Relaxed surfaces of Ti13N12Pt2 (R-3m)

Miller indices refer to the conventional cell with roughly a = 3.0 Å, c = 107.3 Å. A slab's termination, or an adsorbate's site, needn't be the most stable one. Unless it was free, the lattice is the bulk crystal's, which may come from another functional.

A (0001) slab (12 N, 2 Pt and 13 Ti atoms), relaxed in r2SCAN:
27
Lattice="2.9835 0 0 -1.4918 2.5838 0 0 0 48.0451" pbc="T T F"
Pt 0 0 7.394
Ti 0 1.723 9.388
N 1.492 0.861 10.533
Ti 0 0 11.754
N 0 1.723 13.004
Ti 1.492 0.861 14.243
N 0 0 15.449
Ti 0 1.723 16.666
N 1.492 0.861 17.902
Ti 0 0 19.133
N 0 1.723 20.348
Ti 1.492 0.861 21.57
N 0 0 22.799
Ti 0 1.723 24.023
N 1.492 0.861 25.246
Ti 0 0 26.475
N 0 1.723 27.697
Ti 1.492 0.861 28.912
N 0 0 30.143
Ti 0 1.723 31.379
N 1.492 0.861 32.596
Ti 0 0 33.802
N 0 1.723 35.041
Ti 1.492 0.861 36.291
N 0 0 37.512
Ti 0 1.723 38.657
Pt 1.492 0.861 40.651

A (0001) slab with F added as an adsorbate (1 F, 36 N, 6 Pt and 39 Ti atoms), relaxed in r2SCAN with the first 72 atoms held:
82
Lattice="0 5.1676 0 -4.4753 2.5838 0 0 0 48.0451" pbc="T T F"
Pt 0 0 6.144
Pt -1.492 2.584 6.144
Pt -2.984 5.168 6.144
Ti -2.984 1.723 8.138
Ti 0 1.723 8.138
Ti -1.492 4.306 8.138
N -1.492 0.861 9.283
N -2.984 3.445 9.283
N 0 3.445 9.283
Ti 0 0 10.504
Ti -1.492 2.584 10.504
Ti -2.984 5.168 10.504
N -2.984 1.723 11.754
N 0 1.723 11.754
N -1.492 4.306 11.754
Ti -1.492 0.861 12.993
Ti -2.984 3.445 12.993
Ti 0 3.445 12.993
N 0 0 14.199
N -1.492 2.584 14.199
N -2.984 5.168 14.199
Ti -2.984 1.723 15.416
Ti 0 1.723 15.416
Ti -1.492 4.306 15.416
N -1.492 0.861 16.652
N -2.984 3.445 16.652
N 0 3.445 16.652
Ti 0 0 17.883
Ti -1.492 2.584 17.883
Ti -2.984 5.168 17.883
N -2.984 1.723 19.098
N 0 1.723 19.098
N -1.492 4.306 19.098
Ti -1.492 0.861 20.32
Ti -2.984 3.445 20.32
Ti 0 3.445 20.32
N 0 0 21.549
N -1.492 2.584 21.549
N -2.984 5.168 21.549
Ti -2.984 1.723 22.773
Ti 0 1.723 22.773
Ti -1.492 4.306 22.773
N -1.492 0.861 23.996
N -2.984 3.445 23.996
N 0 3.445 23.996
Ti 0 0 25.225
Ti -1.492 2.584 25.225
Ti -2.984 5.168 25.225
N -2.984 1.723 26.447
N 0 1.723 26.447
N -1.492 4.306 26.447
Ti -1.492 0.861 27.662
Ti -2.984 3.445 27.662
Ti 0 3.445 27.662
N 0 0 28.893
N -1.492 2.584 28.893
N -2.984 5.168 28.893
Ti -2.984 1.723 30.129
Ti 0 1.723 30.129
Ti -1.492 4.306 30.129
N -1.492 0.861 31.346
N -2.984 3.445 31.346
N 0 3.445 31.346
Ti 0 0 32.552
Ti -1.492 2.584 32.552
Ti -2.984 5.168 32.552
N -2.984 1.723 33.791
N 0 1.723 33.791
N -1.492 4.306 33.791
Ti -1.492 0.861 35.041
Ti -2.984 3.445 35.041
Ti 0 3.445 35.041
N -1.491 2.583 36.261
N -2.984 5.169 36.261
N -0.001 5.167 36.261
Ti -2.984 1.755 37.409
Ti -4.447 4.289 37.41
Ti -1.52 4.29 37.408
Pt -2.977 3.445 39.394
Pt -4.475 6.03 39.401
Pt -1.491 6.028 39.401
F -2.954 3.445 41.388

A (0001) slab with F added as an adsorbate (1 F, 36 N, 6 Pt and 39 Ti atoms), relaxed in r2SCAN with the first 72 atoms held:
82
Lattice="0 5.1676 0 -4.4753 2.5838 0 0 0 48.0451" pbc="T T F"
Pt 0 0 6.144
Pt -1.492 2.584 6.144
Pt -2.984 5.168 6.144
Ti -2.984 1.723 8.138
Ti 0 1.723 8.138
Ti -1.492 4.306 8.138
N -1.492 0.861 9.283
N -2.984 3.445 9.283
N 0 3.445 9.283
Ti 0 0 10.504
Ti -1.492 2.584 10.504
Ti -2.984 5.168 10.504
N -2.984 1.723 11.754
N 0 1.723 11.754
N -1.492 4.306 11.754
Ti -1.492 0.861 12.993
Ti -2.984 3.445 12.993
Ti 0 3.445 12.993
N 0 0 14.199
N -1.492 2.584 14.199
N -2.984 5.168 14.199
Ti -2.984 1.723 15.416
Ti 0 1.723 15.416
Ti -1.492 4.306 15.416
N -1.492 0.861 16.652
N -2.984 3.445 16.652
N 0 3.445 16.652
Ti 0 0 17.883
Ti -1.492 2.584 17.883
Ti -2.984 5.168 17.883
N -2.984 1.723 19.098
N 0 1.723 19.098
N -1.492 4.306 19.098
Ti -1.492 0.861 20.32
Ti -2.984 3.445 20.32
Ti 0 3.445 20.32
N 0 0 21.549
N -1.492 2.584 21.549
N -2.984 5.168 21.549
Ti -2.984 1.723 22.773
Ti 0 1.723 22.773
Ti -1.492 4.306 22.773
N -1.492 0.861 23.996
N -2.984 3.445 23.996
N 0 3.445 23.996
Ti 0 0 25.225
Ti -1.492 2.584 25.225
Ti -2.984 5.168 25.225
N -2.984 1.723 26.447
N 0 1.723 26.447
N -1.492 4.306 26.447
Ti -1.492 0.861 27.662
Ti -2.984 3.445 27.662
Ti 0 3.445 27.662
N 0 0 28.893
N -1.492 2.584 28.893
N -2.984 5.168 28.893
Ti -2.984 1.723 30.129
Ti 0 1.723 30.129
Ti -1.492 4.306 30.129
N -1.492 0.861 31.346
N -2.984 3.445 31.346
N 0 3.445 31.346
Ti 0 0 32.552
Ti -1.492 2.584 32.552
Ti -2.984 5.168 32.552
N -2.984 1.723 33.791
N 0 1.723 33.791
N -1.492 4.306 33.791
Ti -1.492 0.861 35.041
Ti -2.984 3.445 35.041
Ti 0 3.445 35.041
N 0 0 36.261
N -1.492 2.585 36.258
N -2.984 5.169 36.258
Ti -2.964 1.718 37.407
Ti 0 1.732 37.399
Ti -1.511 4.302 37.407
Pt -1.446 0.837 39.391
Pt -3.029 3.42 39.391
Pt 0 3.459 39.386
F 0 0.153 41.113

A (1 0 -1 28) slab (60 N, 10 Pt and 65 Ti atoms), relaxed in r2SCAN:
135
Lattice="2.9835 0 0 0 43.0502 0 0 0 23.9832" pbc="T T F"
N 1.492 34.934 7.315
N 1.492 37.959 7.398
N 1.492 0.858 7.518
Ti 0 33.565 7.482
Ti 0 36.453 7.525
N 1.492 40.913 7.456
N 1.492 3.828 7.571
N 1.492 6.815 7.624
Ti 0 39.435 7.596
Ti 0 2.341 7.714
N 1.492 9.794 7.674
N 1.492 12.778 7.727
Ti 0 42.411 7.658
Ti 0 5.317 7.767
Ti 0 8.303 7.819
N 1.492 15.765 7.776
N 1.492 18.747 7.835
Ti 0 11.282 7.87
Ti 0 14.268 7.922
N 1.492 21.732 7.889
N 1.492 24.732 7.922
Pt 1.492 28.433 7.884
Ti 0 17.247 7.975
Ti 0 20.246 8.029
Ti 0 23.215 8.083
Ti 0 26.132 8.091
Pt 1.492 31.486 8.093
Ti 1.492 34.961 9.48
N 0 36.408 9.53
Ti 1.492 37.879 9.578
N 0 39.391 9.585
Ti 1.492 40.906 9.629
Ti 1.492 0.787 9.687
N 0 2.299 9.712
Ti 1.492 3.805 9.744
N 0 42.37 9.672
N 0 5.283 9.773
Ti 1.492 6.764 9.793
N 0 8.263 9.821
Ti 1.492 9.76 9.846
N 0 11.248 9.874
Ti 1.492 12.738 9.896
N 0 14.231 9.925
Ti 1.492 15.723 9.946
Pt 0 29.899 9.931
N 0 17.216 9.977
Ti 1.492 18.714 10.003
N 0 20.203 10.032
Pt 0 32.866 10.03
Ti 1.492 21.682 10.06
N 0 23.19 10.083
Ti 1.492 24.718 10.109
N 0 26.205 10.13
Ti 1.492 27.647 10.199
Ti 0 36.406 11.575
N 1.492 37.828 11.693
Ti 0 39.327 11.729
N 1.492 0.764 11.807
Ti 0 2.252 11.841
N 1.492 40.832 11.753
Ti 0 42.327 11.781
N 1.492 3.749 11.862
Ti 0 5.244 11.886
N 1.492 6.733 11.915
Ti 0 8.224 11.943
Pt 1.492 31.261 11.948
N 1.492 9.717 11.967
Ti 0 11.208 11.992
N 1.492 12.7 12.016
Ti 0 14.193 12.041
Pt 1.492 34.206 12.035
N 1.492 15.683 12.069
Ti 0 17.172 12.097
N 1.492 18.667 12.121
Ti 0 20.164 12.142
N 1.492 21.652 12.176
Ti 0 23.14 12.202
N 1.492 24.634 12.231
Ti 0 26.14 12.254
N 1.492 27.638 12.29
Ti 0 29.06 12.408
Ti 1.492 37.82 13.784
Ti 1.492 0.734 13.923
N 0 39.262 13.853
Ti 1.492 40.749 13.874
N 0 42.276 13.901
N 0 2.213 13.951
Ti 1.492 3.702 13.98
N 0 5.2 14.006
Ti 1.492 6.694 14.037
Pt 0 32.6 13.953
N 0 8.186 14.058
Ti 1.492 9.679 14.087
N 0 11.168 14.109
Ti 1.492 12.656 14.138
Pt 0 35.567 14.052
N 0 14.153 14.162
Ti 1.492 15.652 14.19
N 0 17.134 14.211
Ti 1.492 18.612 14.24
N 0 20.118 14.271
Ti 1.492 21.63 14.297
N 0 23.097 14.311
Ti 1.492 24.561 14.354
N 0 26.076 14.398
Ti 1.492 27.588 14.405
N 0 29.059 14.453
Ti 1.492 30.505 14.503
Pt 1.492 33.98 15.89
Ti 0 39.334 15.892
Ti 0 42.251 15.9
Ti 0 2.17 15.954
Ti 0 5.17 16.009
N 1.492 0.685 16.094
N 1.492 3.67 16.149
Ti 0 8.148 16.061
Ti 0 11.135 16.113
Pt 1.492 37.034 16.1
N 1.492 40.734 16.061
N 1.492 6.652 16.207
Ti 0 14.114 16.164
Ti 0 17.099 16.216
N 1.492 9.638 16.257
N 1.492 12.623 16.309
Ti 0 20.075 16.269
Ti 0 23.056 16.326
N 1.492 15.601 16.359
N 1.492 18.589 16.412
Ti 0 26.032 16.387
N 1.492 21.559 16.465
N 1.492 24.553 16.527
Ti 0 29.014 16.458
Ti 0 31.901 16.501
N 1.492 27.507 16.585
N 1.492 30.532 16.669
